Relaxed crystal structures

CuGe3 (P63/mmc), relaxed in r2SCAN:
{"group": "P6_3/mmc", "cell": {"a": 4.015, "c": 11.373}, "sites": [["Cu", "2c", "1/3", "2/3", 0.25], ["Ge", "2b", 0, 0, 0.25], ["Ge", "4f", "1/3", "2/3", 0.0428]]}

CuGe3 (P-3m1), relaxed in r2SCAN:
{"group": "P-3m1", "cell": {"a": 4.027, "c": 45.324}, "sites": [["Cu", "2d", "1/3", "2/3", 0.0086], ["Cu", "2c", 0, 0, 0.0287], ["Cu", "2d", "2/3", "1/3", 0.0444], ["Cu", "2d", "1/3", "2/3", 0.0616], ["Ge", "2c", 0, 0, 0.0866], ["Ge", "2d", "2/3", "1/3", 0.1102], ["Ge", "2d", "2/3", "1/3", 0.1657], ["Ge", "2d", "1/3", "2/3", 0.1837], ["Ge", "2d", "1/3", "2/3", 0.2382], ["Ge", "2c", 0, 0, 0.2561], ["Ge", "2c", 0, 0, 0.3105], ["Ge", "2d", "2/3", "1/3", 0.3284], ["Ge", "2d", "2/3", "1/3", 0.3827], ["Ge", "2d", "1/3", "2/3", 0.4007], ["Ge", "2d", "1/3", "2/3", 0.4549], ["Ge", "2c", 0, 0, 0.4729]]}

CuGe3 (Pmma), relaxed in r2SCAN:
{"group": "Pmma", "cell": {"a": 3.993, "b": 4.007, "c": 39.995}, "sites": [["Cu", "2e", 0.25, 0, 0.0184], ["Cu", "2f", 0.75, 0.5, 0.0173], ["Cu", "2e", 0.75, 0, 0.055], ["Cu", "2f", 0.25, 0.5, 0.0542], ["Ge", "2e", 0.25, 0, 0.0897], ["Ge", "2f", 0.25, 0.5, 0.1264], ["Ge", "2f", 0.75, 0.5, 0.162], ["Ge", "2e", 0.75, 0, 0.1976], ["Ge", "2e", 0.25, 0, 0.2333], ["Ge", "2f", 0.25, 0.5, 0.2688], ["Ge", "2f", 0.75, 0.5, 0.3044], ["Ge", "2e", 0.75, 0, 0.3399], ["Ge", "2e", 0.25, 0, 0.3756], ["Ge", "2f", 0.25, 0.5, 0.4111], ["Ge", "2f", 0.75, 0.5, 0.4467], ["Ge", "2e", 0.75, 0, 0.4822]]}

CuGe3 (R-3m), relaxed in r2SCAN:
{"group": "R-3m", "cell": {"a": 4.02, "c": 137.127}, "sites": [["Cu", "6c", 0, 0, 0.6689], ["Cu", "6c", 0, 0, 0.0087], ["Cu", "6c", 0, 0, 0.3497], ["Cu", "6c", 0, 0, 0.6875], ["Ge", "6c", 0, 0, 0.0264], ["Ge", "6c", 0, 0, 0.0443], ["Ge", "6c", 0, 0, 0.3835], ["Ge", "6c", 0, 0, 0.4015], ["Ge", "6c", 0, 0, 0.7408], ["Ge", "6c", 0, 0, 0.7587], ["Ge", "6c", 0, 0, 0.098], ["Ge", "6c", 0, 0, 0.1159], ["Ge", "6c", 0, 0, 0.4552], ["Ge", "6c", 0, 0, 0.4731], ["Ge", "6c", 0, 0, 0.8124], ["Ge", "6c", 0, 0, 0.8304]]}

CuGe3 (Cmce), relaxed in r2SCAN:
{"group": "Cmce", "cell": {"a": 15.295, "b": 5.944, "c": 5.942}, "sites": [["Cu", "8d", 0.0883, 0, 0], ["Ge", "8f", 0, 0.1568, 0.3436], ["Ge", "16g", 0.1703, 0.3394, 0.165]]}

CuGe3 (P-3m1), relaxed in r2SCAN:
{"group": "P-3m1", "cell": {"a": 4.025, "c": 113.099}, "sites": [["Cu", "2d", "1/3", "2/3", 0.0033], ["Cu", "2c", 0, 0, 0.0111], ["Ge", "2d", "2/3", "1/3", 0.019], ["Cu", "2d", "1/3", "2/3", 0.0265], ["Cu", "2c", 0, 0, 0.034], ["Cu", "2d", "2/3", "1/3", 0.0412], ["Cu", "2d", "1/3", "2/3", 0.0489], ["Cu", "2c", 0, 0, 0.0556], ["Cu", "2d", "2/3", "1/3", 0.0626], ["Cu", "2d", "1/3", "2/3", 0.0715], ["Cu", "2c", 0, 0, 0.0777], ["Ge", "2d", "2/3", "1/3", 0.084], ["Ge", "2d", "2/3", "1/3", 0.1057], ["Ge", "2d", "1/3", "2/3", 0.1129], ["Ge", "2d", "1/3", "2/3", 0.1347], ["Ge", "2c", 0, 0, 0.1419], ["Ge", "2c", 0, 0, 0.1636], ["Ge", "2d", "2/3", "1/3", 0.1708], ["Ge", "2d", "2/3", "1/3", 0.1925], ["Ge", "2d", "1/3", "2/3", 0.1997], ["Ge", "2d", "1/3", "2/3", 0.2215], ["Ge", "2c", 0, 0, 0.2287], ["Ge", "2c", 0, 0, 0.2504], ["Ge", "2d", "2/3", "1/3", 0.2576], ["Ge", "2d", "2/3", "1/3", 0.2794], ["Ge", "2d", "1/3", "2/3", 0.2866], ["Ge", "2d", "1/3", "2/3", 0.3083], ["Ge", "2c", 0, 0, 0.3155], ["Ge", "2c", 0, 0, 0.3372], ["Ge", "2d", "2/3", "1/3", 0.3444], ["Ge", "2d", "2/3", "1/3", 0.3662], ["Ge", "2d", "1/3", "2/3", 0.3734], ["Ge", "2d", "1/3", "2/3", 0.3951], ["Ge", "2c", 0, 0, 0.4023], ["Ge", "2c", 0, 0, 0.4241], ["Ge", "2d", "2/3", "1/3", 0.4313], ["Ge", "2d", "2/3", "1/3", 0.453], ["Ge", "2d", "1/3", "2/3", 0.4602], ["Ge", "2d", "1/3", "2/3", 0.4819], ["Ge", "2c", 0, 0, 0.4891]]}

CuGe3 (P-3m1), relaxed in r2SCAN:
{"group": "P-3m1", "cell": {"a": 4.017, "c": 114.499}, "sites": [["Cu", "2d", "1/3", "2/3", 0.0035], ["Cu", "2c", 0, 0, 0.0107], ["Cu", "2d", "2/3", "1/3", 0.0181], ["Cu", "2d", "1/3", "2/3", 0.025], ["Cu", "2c", 0, 0, 0.0321], ["Cu", "2d", "2/3", "1/3", 0.0399], ["Cu", "2d", "1/3", "2/3", 0.0464], ["Cu", "2c", 0, 0, 0.0532], ["Cu", "2d", "2/3", "1/3", 0.0621], ["Cu", "2d", "1/3", "2/3", 0.0683], ["Ge", "2c", 0, 0, 0.0743], ["Ge", "2c", 0, 0, 0.0958], ["Ge", "2d", "2/3", "1/3", 0.1028], ["Ge", "2d", "2/3", "1/3", 0.1244], ["Ge", "2d", "1/3", "2/3", 0.1315], ["Ge", "2d", "1/3", "2/3", 0.153], ["Ge", "2c", 0, 0, 0.1601], ["Ge", "2c", 0, 0, 0.1816], ["Ge", "2d", "2/3", "1/3", 0.1887], ["Ge", "2d", "2/3", "1/3", 0.2102], ["Ge", "2d", "1/3", "2/3", 0.2173], ["Ge", "2d", "1/3", "2/3", 0.2388], ["Ge", "2c", 0, 0, 0.2459], ["Ge", "2c", 0, 0, 0.2674], ["Ge", "2d", "2/3", "1/3", 0.2745], ["Ge", "2d", "2/3", "1/3", 0.296], ["Ge", "2d", "1/3", "2/3", 0.3031], ["Ge", "2d", "1/3", "2/3", 0.3246], ["Ge", "2c", 0, 0, 0.3317], ["Ge", "2c", 0, 0, 0.3532], ["Ge", "2d", "2/3", "1/3", 0.3603], ["Ge", "2d", "2/3", "1/3", 0.3818], ["Ge", "2d", "1/3", "2/3", 0.389], ["Ge", "2d", "1/3", "2/3", 0.4104], ["Ge", "2c", 0, 0, 0.4176], ["Ge", "2c", 0, 0, 0.439], ["Ge", "2d", "2/3", "1/3", 0.4462], ["Ge", "2d", "2/3", "1/3", 0.4676], ["Ge", "2d", "1/3", "2/3", 0.4748], ["Ge", "2d", "1/3", "2/3", 0.4964]]}

CuGe3 (Cmcm), relaxed in r2SCAN:
{"group": "Cmcm", "cell": {"a": 3.989, "b": 12.519, "c": 12.179}, "sites": [["Cu", "4c", 0, 0.2166, 0.25], ["Cu", "4c", 0, 0.8422, 0.25], ["Ge", "8f", 0, 0.2434, 0.565], ["Ge", "8f", 0, 0.579, 0.3486], ["Ge", "8f", 0, 0.0239, 0.5998]]}

CuGe3 (Cmmm), relaxed in r2SCAN:
{"group": "Cmmm", "cell": {"a": 3.988, "b": 79.25, "c": 3.986}, "sites": [["Cu", "2a", 0, 0, 0], ["Cu", "2c", 0.5, 0, 0.5], ["Cu", "4i", 0.5, 0.0192, 0], ["Cu", "4j", 0, 0.0179, 0.5], ["Cu", "4j", 0.5, 0.0371, 0.5], ["Ge", "4i", 0, 0.0392, 0], ["Ge", "4j", 0, 0.06, 0.5], ["Ge", "4j", 0.5, 0.0789, 0.5], ["Ge", "4i", 0.5, 0.097, 0], ["Ge", "4i", 0, 0.115, 0], ["Ge", "4j", 0, 0.1331, 0.5], ["Ge", "4j", 0.5, 0.1511, 0.5], ["Ge", "4i", 0.5, 0.1691, 0], ["Ge", "4i", 0, 0.187, 0], ["Ge", "4j", 0, 0.205, 0.5], ["Ge", "4j", 0.5, 0.223, 0.5], ["Ge", "4i", 0.5, 0.241, 0]]}

CuGe3 (P-3m1), relaxed in r2SCAN:
{"group": "P-3m1", "cell": {"a": 4.014, "c": 68.723}, "sites": [["Cu", "2c", 0, 0, 0.0185], ["Cu", "2c", 0, 0, 0.0556], ["Cu", "2d", "1/3", "2/3", 0.006], ["Cu", "2d", "1/3", "2/3", 0.0412], ["Cu", "2d", "1/3", "2/3", 0.9341], ["Cu", "2d", "1/3", "2/3", 0.9706], ["Ge", "2c", 0, 0, 0.1242], ["Ge", "2c", 0, 0, 0.1601], ["Ge", "2c", 0, 0, 0.2673], ["Ge", "2c", 0, 0, 0.3031], ["Ge", "2c", 0, 0, 0.4103], ["Ge", "2c", 0, 0, 0.4464], ["Ge", "2d", "1/3", "2/3", 0.0767], ["Ge", "2d", "1/3", "2/3", 0.1124], ["Ge", "2d", "1/3", "2/3", 0.2197], ["Ge", "2d", "1/3", "2/3", 0.2554], ["Ge", "2d", "1/3", "2/3", 0.3627], ["Ge", "2d", "1/3", "2/3", 0.3984], ["Ge", "2d", "1/3", "2/3", 0.4584], ["Ge", "2d", "1/3", "2/3", 0.4941], ["Ge", "2d", "1/3", "2/3", 0.6492], ["Ge", "2d", "1/3", "2/3", 0.685], ["Ge", "2d", "1/3", "2/3", 0.7922], ["Ge", "2d", "1/3", "2/3", 0.828]]}
